Relaxed structures: Fm-3m Al(111) on P63/mmc Sc2O2S(0001)

12 cells of Al(111) on 7 of Sc2O2S(0001), with [1-21] along [5-4-10]; the film is strained by −4.2% and −4.2% in the plane and +3.3% along its normal. The learned potential PET-MAD placed the film on the substrate, for up to three pairs of terminations. DFT then relaxed up to 6 Å on each side of the interface, with the rest of the substrate held and the rest of the film rigid, and the same atoms of each slab alone.

The interface (Al72O42S21Sc42), relaxed in r2SCAN+rVV10:
177
Lattice="-1.7637 9.1644 0 -7.0548 -6.1096 0 0 0 46.08" pbc="T T F"
O -7.058 -4.072 7.133
O -5.294 -1.017 7.133
O -1.766 -1.017 7.133
O -7.057 2.038 7.133
O -3.53 2.038 7.133
O -5.294 5.092 7.133
O -1.766 5.092 7.133
Sc -7.059 -2.037 7.709
Sc -3.532 -2.037 7.709
Sc -5.295 1.018 7.709
Sc -1.768 1.018 7.709
Sc -7.059 4.072 7.709
Sc -3.532 4.073 7.709
Sc -1.768 7.127 7.709
S -5.295 -3.056 9.493
S -7.059 -0.001 9.493
S -3.531 -0.001 9.493
S -0.004 -0.001 9.493
S -5.295 3.054 9.493
S -1.768 3.054 9.493
S -3.531 6.109 9.493
Sc -7.058 -2.038 11.281
Sc -3.531 -2.038 11.281
Sc -5.294 1.017 11.281
Sc -1.767 1.016 11.281
Sc -7.058 4.071 11.281
Sc -3.531 4.071 11.281
Sc -1.767 7.126 11.281
O -7.059 -4.073 11.796
O -5.295 -1.019 11.796
O -1.768 -1.019 11.796
O -7.059 2.036 11.796
O -3.531 2.036 11.796
O -5.295 5.091 11.796
O -1.768 5.091 11.796
O -7.055 -2.036 13.427
O -3.527 -2.037 13.427
O -5.291 1.018 13.427
O -1.764 1.018 13.427
O -7.055 4.073 13.427
O -3.527 4.073 13.427
O -1.764 7.128 13.427
Sc -7.055 -4.073 13.95
Sc -5.291 -1.018 13.95
Sc -1.764 -1.018 13.95
Sc -7.055 2.037 13.95
Sc -3.527 2.037 13.95
Sc -5.291 5.091 13.95
Sc -1.764 5.091 13.95
S -5.291 -3.055 15.743
S -7.055 0 15.743
S -3.527 0 15.743
S 0 0 15.743
S -5.291 3.055 15.743
S -1.764 3.055 15.743
S -3.527 6.11 15.743
Sc -7.055 -4.073 17.536
Sc -5.291 -1.018 17.536
Sc -1.764 -1.018 17.536
Sc -7.055 2.037 17.536
Sc -3.527 2.037 17.536
Sc -5.291 5.091 17.536
Sc -1.764 5.091 17.536
O -7.055 -2.036 18.059
O -3.527 -2.037 18.059
O -5.291 1.018 18.059
O -1.764 1.018 18.059
O -7.055 4.073 18.059
O -3.527 4.073 18.059
O -1.764 7.128 18.059
O -7.05 -4.069 19.693
O -5.289 -1.024 19.692
O -1.768 -1.022 19.69
O -7.052 2.034 19.688
O -3.523 2.039 19.693
O -5.3 5.095 19.695
O -1.763 5.087 19.695
Sc -7.055 -2.035 20.218
Sc -3.528 -2.035 20.201
Sc -5.291 1.014 20.19
Sc -1.758 1.022 20.203
Sc -7.06 4.074 20.189
Sc -3.521 4.075 20.2
Sc -1.763 7.126 20.2
S -7.039 -0.018 22.008
S -3.531 0.011 21.995
S -1.733 3.042 22.041
S -5.276 3.078 21.986
S -3.546 6.1 21.991
S -1.763 9.151 21.973
S -5.318 -3.02 22.066
Sc -5.276 1.079 23.681
Sc -7.06 4.037 23.674
Sc -3.508 -1.996 23.825
Sc -1.782 0.958 23.795
Sc -3.482 4.142 23.788
Sc -1.801 7.094 23.773
Sc -7.064 -2.015 23.919
O -1.762 -1.046 24.222
O -7.07 1.971 24.324
O -1.736 5.095 24.273
O -3.501 2.114 24.369
O -5.36 5.114 24.373
O -7.062 -4.244 24.45
O -5.215 -0.878 24.47
Al -6.742 2.094 26.198
Al -3.976 2.359 26.214
Al -5.662 4.675 26.2
Al -6.772 -4.865 26.268
Al -4.996 -0.262 26.31
Al -2.302 0.504 27.119
Al -3.179 5.014 27.115
Al -2.205 7.731 27.106
Al -5.802 -2.625 27.237
Al -3.123 -2.058 27.166
Al -7.534 -0.475 27.15
Al -1.436 3.077 27.233
Al -5.473 3.104 28.609
Al -4.605 -1.48 29.427
Al -6.346 0.595 29.403
Al -3.782 1.09 29.362
Al -1.067 1.537 29.425
Al -8.076 2.591 29.377
Al -1.962 6.154 29.448
Al -5.443 -4.105 29.469
Al -7.246 -2.002 29.5
Al -1.964 -0.986 29.456
Al -2.907 3.593 29.499
Al -4.624 5.593 29.462
Al -6.984 -3.531 31.806
Al -4.338 -3.022 31.806
Al -6.102 -0.985 31.806
Al -3.456 -0.476 31.806
Al -0.811 0.033 31.806
Al -7.866 1.051 31.806
Al -5.22 1.56 31.806
Al -2.574 2.069 31.806
Al -6.984 3.597 31.806
Al -4.338 4.106 31.806
Al -1.693 4.615 31.806
Al -3.456 6.652 31.806
Al -6.69 -5.059 34.179
Al -5.808 -2.513 34.179
Al -3.162 -2.004 34.179
Al -7.572 -0.476 34.179
Al -4.926 0.033 34.179
Al -2.281 0.542 34.179
Al -6.69 2.069 34.179
Al -4.044 2.578 34.179
Al -1.399 3.088 34.179
Al -5.808 4.615 34.179
Al -3.162 5.124 34.179
Al -2.281 7.67 34.179
Al -5.509 -4.042 36.547
Al -7.272 -2.006 36.547
Al -4.627 -1.496 36.547
Al -1.981 -0.987 36.547
Al -6.391 0.54 36.547
Al -3.745 1.049 36.547
Al -1.1 1.558 36.547
Al -8.154 2.577 36.547
Al -5.509 3.086 36.547
Al -2.863 3.595 36.547
Al -4.627 5.631 36.547
Al -1.981 6.141 36.547
Al -6.983 -3.533 38.917
Al -4.337 -3.023 38.917
Al -6.101 -0.987 38.917
Al -3.455 -0.478 38.917
Al -0.81 0.031 38.917
Al -7.864 1.05 38.917
Al -5.219 1.559 38.917
Al -2.573 2.068 38.917
Al -6.983 3.595 38.917
Al -4.337 4.104 38.917
Al -1.692 4.614 38.917
Al -3.455 6.65 38.917

The strained slab of Fm-3m Al(111) alone (Al72), relaxed in r2SCAN+rVV10:
72
Lattice="-1.7637 9.1644 0 -7.0548 -6.1096 0 0 0 25.6" pbc="T T F"
Al -6.663 -5.067 6.873
Al -5.777 -2.523 6.87
Al -3.133 -2.013 6.871
Al -7.544 -0.486 6.87
Al -4.897 0.025 6.871
Al -2.251 0.534 6.871
Al -6.663 2.06 6.872
Al -4.015 2.569 6.87
Al -1.369 3.078 6.87
Al -5.778 4.606 6.87
Al -3.133 5.114 6.878
Al -2.253 7.662 6.872
Al -5.477 -4.04 9.247
Al -7.242 -2.004 9.246
Al -4.598 -1.495 9.246
Al -1.952 -0.985 9.248
Al -6.359 0.541 9.247
Al -3.715 1.051 9.247
Al -1.069 1.561 9.246
Al -8.124 2.578 9.246
Al -5.478 3.088 9.247
Al -2.833 3.596 9.248
Al -4.597 5.633 9.247
Al -1.951 6.142 9.249
Al -6.951 -3.528 11.62
Al -4.306 -3.019 11.62
Al -6.069 -0.982 11.62
Al -3.424 -0.473 11.62
Al -0.778 0.036 11.62
Al -7.833 1.054 11.62
Al -5.188 1.564 11.62
Al -2.542 2.073 11.62
Al -6.951 3.6 11.62
Al -4.306 4.109 11.62
Al -1.66 4.618 11.62
Al -3.424 6.655 11.62
Al -6.657 -5.055 13.992
Al -5.775 -2.509 13.992
Al -3.13 -2 13.992
Al -7.539 -0.473 13.992
Al -4.894 0.036 13.992
Al -2.248 0.545 13.992
Al -6.657 2.073 13.992
Al -4.012 2.582 13.992
Al -1.366 3.091 13.992
Al -5.775 4.618 13.992
Al -3.13 5.128 13.992
Al -2.248 7.673 13.992
Al -5.476 -4.039 16.361
Al -7.24 -2.002 16.361
Al -4.595 -1.493 16.361
Al -1.949 -0.984 16.361
Al -6.358 0.544 16.361
Al -3.713 1.053 16.361
Al -1.067 1.562 16.361
Al -8.122 2.58 16.361
Al -5.476 3.089 16.361
Al -2.831 3.598 16.361
Al -4.595 5.635 16.361
Al -1.949 6.144 16.361
Al -6.95 -3.529 18.731
Al -4.305 -3.02 18.731
Al -6.068 -0.984 18.731
Al -3.423 -0.474 18.731
Al -0.777 0.035 18.731
Al -7.832 1.053 18.731
Al -5.186 1.562 18.731
Al -2.541 2.071 18.731
Al -6.95 3.599 18.731
Al -4.305 4.108 18.731
Al -1.659 4.617 18.731
Al -3.423 6.653 18.731
